Relaxed crystal structures

Pr3PS2 (Immm), relaxed in r2SCAN:
{"group": "Immm", "cell": {"a": 4.143, "b": 5.854, "c": 12.463}, "sites": [["Pr", "2a", 0, 0, 0], ["Pr", "4i", 0, 0, 0.3381], ["P", "2d", 0.5, 0, 0.5], ["S", "4j", 0.5, 0, 0.1669]]}

Mo2Ni3P (P63/mmc), relaxed in r2SCAN:
{"group": "P6_3/mmc", "cell": {"a": 4.722, "c": 7.341}, "sites": [["Mo", "4f", "1/3", "2/3", 0.0643], ["Ni", "6h", 0.832, 0.664, 0.25], ["P", "2a", 0, 0, 0]]}

Pd3Pb2P (Cmc21), relaxed in r2SCAN:
{"group": "Cmc2_1", "cell": {"a": 12.094, "b": 6.743, "c": 5.717}, "sites": [["Pd", "4a", 0, 0.0527, 0], ["Pd", "8b", 0.1153, 0.4547, 0.0179], ["Pb", "8b", 0.1787, 0.1627, 0.6989], ["P", "4a", 0, 0.2971, 0.3046]]}

Pd3Pb2P (P4132), relaxed in r2SCAN:
{"group": "P4_132", "cell": {"a": 7.644}, "sites": [["Pd", "12d", 0.125, 0.1617, 0.4117], ["Pb", "8c", 0.0191, 0.0191, 0.0191], ["P", "4a", 0.375, 0.375, 0.375]]}
